Relaxed point defects in Cu2CdGeSe2S2 (C2)

Each is one defect in a periodic cell, named by the atoms that it adds and removes. Nearby atoms may have rearranged, and its site needn't be the most stable one. Unless it was free, the lattice is the bulk crystal's, which may come from another functional.

Mn in place of one Ge atom (Cd6Cu12Ge5MnS12Se12, charge +3, atomic moments summing to 2 μB), relaxed in r2SCAN:
48
Lattice="3.4938 -8.4394 5.0139 3.4938 8.4394 5.0139 -5.1067 0 10.0577" pbc="T T T"
S 0.629 1.317 2.012
Cu 1.201 2.81 3.582
Cu 1.146 -2.825 3.691
Se -0.508 -1.249 4.381
Cd 3.455 -0.037 4.991
Cd 3.443 5.628 5.033
Se 1.484 -4.109 5.706
Se 1.454 1.578 5.681
Cu -0.228 -0.039 6.437
S 4.057 -1.51 7.011
S -1.982 1.31 7.038
S 4.043 4.143 7.046
Mn 2.23 -8.321 7.538
Ge 2.222 -2.748 7.526
Ge 2.21 2.893 7.533
S 0.384 4.156 8.029
S 0.389 -1.512 8.055
Cu 4.662 -0.025 8.623
Cu -1.377 2.83 8.63
Cu -1.401 -2.799 8.658
Se 2.957 -4.101 9.352
Se -3.104 -1.25 9.408
Se 2.975 1.58 9.377
Cd 0.905 -5.687 10.003
Cd 0.994 5.641 10.038
Cd 0.981 -0.04 10.071
Se -1.086 -4.074 10.712
Se 4.957 -1.242 10.681
Se -1.042 1.571 10.689
Cu 3.294 -2.822 11.375
Cu -2.734 0.034 11.466
Cu 3.237 2.81 11.485
S 1.517 -1.534 12.078
S 1.504 4.148 12.064
Ge -0.336 2.9 12.548
Ge -0.332 -8.374 12.551
Ge -0.339 -2.752 12.555
S -2.192 -1.533 13.043
S 3.822 1.306 13.044
S -2.168 4.15 13.053
Cu 2.066 0.04 13.648
Se 0.407 -4.067 14.397
Se 0.373 1.578 14.413
Cd -1.577 -5.694 15.111
Se 2.428 -1.254 15.703
Cu 0.723 -2.812 16.452
Cu 0.696 2.824 16.487
S 1.316 1.309 18.08

Mn in place of one Ge atom (Cd6Cu12Ge5MnS12Se12, charge +1, atomic moments summing to 2 μB), relaxed in r2SCAN:
48
Lattice="3.4938 -8.4394 5.0139 3.4938 8.4394 5.0139 -5.1067 0 10.0577" pbc="T T T"
S 0.624 1.321 2.005
Cu 1.202 2.802 3.582
Cu 1.164 -2.832 3.677
Se -0.514 -1.262 4.355
Cd 3.455 -0.038 5.007
Cd 3.434 5.634 5.016
Se 1.492 -4.114 5.706
Se 1.458 1.58 5.692
Cu -0.232 -0.054 6.405
S 4.059 -1.506 7.018
S -1.968 1.301 7.044
S 4.052 4.151 7.035
Mn 2.22 -8.299 7.537
Ge 2.22 -2.732 7.526
Ge 2.22 2.906 7.525
S 0.379 -1.51 8.046
S 0.389 4.15 8.029
Cu -1.359 2.828 8.627
Cu -1.4 -2.803 8.675
Cu 4.667 -0.05 8.662
Se 2.945 -4.105 9.352
Se -3.11 -1.241 9.395
Se 2.977 1.587 9.364
Cd 0.906 -5.696 10.021
Cd 1.001 5.637 10.045
Cd 0.985 -0.037 10.053
Se -1.074 -4.074 10.724
Se 4.957 -1.26 10.71
Se -1.035 1.567 10.697
Cu 3.275 -2.831 11.389
Cu -2.739 0.031 11.458
Cu 3.232 2.806 11.478
S 1.516 -1.519 12.078
S 1.498 4.148 12.075
Ge -0.334 -8.348 12.554
Ge -0.334 -2.741 12.555
Ge -0.335 2.902 12.552
S -2.185 -1.52 13.043
S -2.166 4.144 13.043
S 3.812 1.321 13.051
Cu 2.066 0.035 13.659
Se 0.403 -4.068 14.39
Se 0.363 1.574 14.414
Cd -1.575 -5.698 15.093
Se 2.436 -1.246 15.719
Cu 0.723 -2.808 16.445
Cu 0.685 2.822 16.489
S 1.3 1.297 18.072

Mn in place of one Ge atom (Cd6Cu12Ge5MnS12Se12, charge -1, atomic moments summing to 3.7 μB), loosely relaxed in r2SCAN:
48
Lattice="3.4938 -8.4394 5.0139 3.4938 8.4394 5.0139 -5.1067 0 10.0577" pbc="T T T"
S 0.692 1.294 2.004
Cu 1.22 2.79 3.606
Cu 1.156 -2.812 3.671
Se -0.489 -1.223 4.412
Cd 3.401 -0.035 4.982
Cd 3.415 5.68 5.009
Cd 3.524 -5.723 5.073
Se 1.487 -4.103 5.708
Se 1.446 1.576 5.718
Cu -0.238 -0.04 6.477
S 4.032 -1.505 6.976
S 4.044 4.179 7.02
S -1.988 1.325 7.057
Mn 2.219 -8.26 7.532
Ge 2.219 -2.743 7.531
Ge 2.221 2.93 7.53
S 0.395 4.177 8.038
S 0.404 -1.507 8.085
Cu 4.668 -0.037 8.589
Cu -1.348 2.838 8.636
Cu -1.379 -2.825 8.66
Se 2.992 1.58 9.346
Se 2.947 -4.105 9.35
Se -3.086 -1.262 9.374
Cd 0.913 -5.723 9.979
Cd 1.024 5.681 10.046
Cd 1.038 -0.034 10.076
Se -1.058 -4.096 10.717
Se 4.933 -1.225 10.65
Se -0.981 1.56 10.693
Cu 3.279 -2.813 11.388
Cu -2.692 -0.006 11.427
Cu 3.223 2.795 11.463
S 1.505 -1.532 12.089
S 1.489 4.147 12.063
Ge -0.334 -8.35 12.558
Ge -0.335 -2.763 12.557
Ge -0.334 2.899 12.558
S -2.177 -1.531 13.025
S 3.742 1.286 13.054
S -2.157 4.146 13.053
Cu 2.016 -0.009 13.69
Se 0.389 -4.094 14.4
Se 0.313 1.559 14.424
Se 2.418 -1.264 15.743
Cu 0.705 -2.827 16.456
Cu 0.675 2.833 16.479
S 1.315 1.319 18.057

Mn in place of one Ge atom (Cd6Cu12Ge5MnS12Se12, charge -3, atomic moments summing to 3.8 μB), loosely relaxed in r2SCAN:
48
Lattice="3.4938 -8.4394 5.0139 3.4938 8.4394 5.0139 -5.1067 0 10.0577" pbc="T T T"
S 0.713 1.335 2.039
Cu 1.168 -2.825 3.647
Cu 1.19 2.83 3.652
Se -0.487 -1.244 4.373
Cd 3.383 -0.05 4.99
Cd 3.381 5.651 5.027
Se 1.542 -4.14 5.666
Se 1.419 1.57 5.72
Cu -0.273 -0.051 6.442
S 4.058 -1.477 6.971
S -2.018 1.319 7.02
S 4.046 4.142 7.019
Mn 2.221 -8.271 7.524
Ge 2.214 -2.747 7.531
Ge 2.221 2.902 7.528
S 0.394 4.137 8.039
S 0.373 -1.466 8.094
Cu 4.695 -0.051 8.619
Cu -1.363 2.793 8.637
Cu -1.382 -2.781 8.667
Se 3.019 1.58 9.343
Se 2.895 -4.144 9.39
Se -3.132 -1.261 9.393
Cd 0.85 -5.726 9.95
Cd 1.059 5.656 10.026
Cd 1.061 -0.044 10.074
Se -0.963 1.506 10.639
Se -1.1 -4.067 10.727
Se 4.927 -1.254 10.683
Cu 3.266 -2.838 11.41
Cu -2.705 0.008 11.431
Cu 3.248 2.837 11.417
S 1.564 4.218 12.043
S 1.526 -1.53 12.108
Ge -0.337 -8.367 12.557
Ge -0.331 -2.743 12.557
Ge -0.332 2.945 12.557
S -2.191 -1.532 13.007
S 3.727 1.331 13.015
S -2.236 4.207 13.071
Cu 2.034 0.014 13.685
Se 0.43 -4.063 14.392
Se 0.292 1.509 14.478
Cd -1.52 -5.724 15.165
Se 2.459 -1.264 15.72
Cu 0.716 -2.783 16.456
Cu 0.694 2.786 16.486
S 1.341 1.314 18.103

Mn in place of one Ge atom (Cd6Cu12Ge5MnS12Se12, charge -2, atomic moments summing to 4.5 μB), relaxed in r2SCAN:
48
Lattice="3.4938 -8.4394 5.0139 3.4938 8.4394 5.0139 -5.1067 0 10.0577" pbc="T T T"
S 0.708 1.342 2.021
Cu 1.213 2.836 3.616
Cu 1.16 -2.82 3.658
Se -0.504 -1.265 4.405
Cd 3.376 -0.032 4.983
Cd 3.437 5.663 5.036
Cd 3.543 -5.729 5.092
Se 1.512 -4.123 5.695
Se 1.417 1.584 5.707
Cu -0.248 -0.062 6.458
S 4.025 -1.506 6.976
S -1.984 1.317 7.048
S 4.063 4.147 7.031
Mn 2.22 -8.277 7.528
Ge 2.218 -2.768 7.527
Ge 2.22 2.917 7.526
S 0.377 4.146 8.031
S 0.412 -1.509 8.088
Cu 4.679 -0.054 8.606
Cu -1.367 2.814 8.645
Cu -1.376 -2.813 8.662
Se 2.922 -4.119 9.363
Se -3.082 -1.244 9.379
Se 3.019 1.592 9.352
Cd 0.891 -5.73 9.965
Cd 1.003 5.665 10.024
Cd 1.064 -0.032 10.078
Se -1.069 -4.08 10.726
Se 4.944 -1.268 10.653
Se -0.973 1.554 10.7
Cu 3.277 -2.826 11.402
Cu -2.712 0.001 11.436
Cu 3.218 2.836 11.447
S 1.524 -1.527 12.096
S 1.475 4.169 12.062
Ge -0.334 -8.347 12.556
Ge -0.333 -2.736 12.556
Ge -0.335 2.917 12.557
S -2.19 -1.528 13.022
S 3.73 1.339 13.036
S -2.146 4.166 13.058
Cu 2.04 0.003 13.681
Se 0.399 -4.075 14.39
Se 0.304 1.556 14.415
Se 2.413 -1.25 15.737
Cu 0.702 -2.817 16.456
Cu 0.694 2.806 16.472
S 1.316 1.314 18.071

Mn in place of one Ge atom (Cd6Cu12Ge5MnS12Se12, atomic moments summing to 2.8 μB), loosely relaxed in r2SCAN:
48
Lattice="3.4938 -8.4394 5.0139 3.4938 8.4394 5.0139 -5.1067 0 10.0577" pbc="T T T"
S 0.632 1.297 2.047
Cu 1.228 2.807 3.597
Cu 1.167 -2.82 3.668
Se -0.481 -1.229 4.402
Cd 3.451 -0.038 4.993
Cd 3.418 5.659 5.024
Cd 3.512 -5.716 5.075
Se 1.481 -4.101 5.707
Se 1.473 1.572 5.701
Cu -0.215 -0.026 6.46
S 4.042 -1.509 6.994
S -1.986 1.315 7.043
S 4.046 4.164 7.028
Mn 2.221 -8.328 7.532
Ge 2.218 -2.742 7.531
Ge 2.22 2.911 7.53
S 0.393 4.164 8.031
S 0.391 -1.512 8.067
Cu 4.65 -0.022 8.604
Cu -1.357 2.834 8.626
Cu -1.4 -2.81 8.672
Se 2.952 -4.103 9.351
Se -3.107 -1.254 9.396
Se 2.965 1.573 9.362
Cd 0.924 -5.717 9.979
Cd 1.02 5.662 10.032
Cd 0.987 -0.038 10.065
Se -1.057 -4.098 10.714
Se 4.926 -1.232 10.66
Se -1.029 1.568 10.699
Cu 3.268 -2.82 11.391
Cu -2.732 0.024 11.454
Cu 3.212 2.811 11.468
S 1.504 -1.526 12.084
S 1.485 4.159 12.062
Ge -0.333 -8.355 12.558
Ge -0.334 -2.771 12.558
Ge -0.335 2.902 12.557
S -2.175 -1.526 13.031
S 3.804 1.291 13.011
S -2.153 4.158 13.053
Cu 2.058 0.023 13.662
Se 0.388 -4.097 14.404
Se 0.361 1.568 14.416
Se 2.436 -1.255 15.722
Cu 0.723 -2.812 16.447
Cu 0.685 2.831 16.489
S 1.315 1.311 18.071
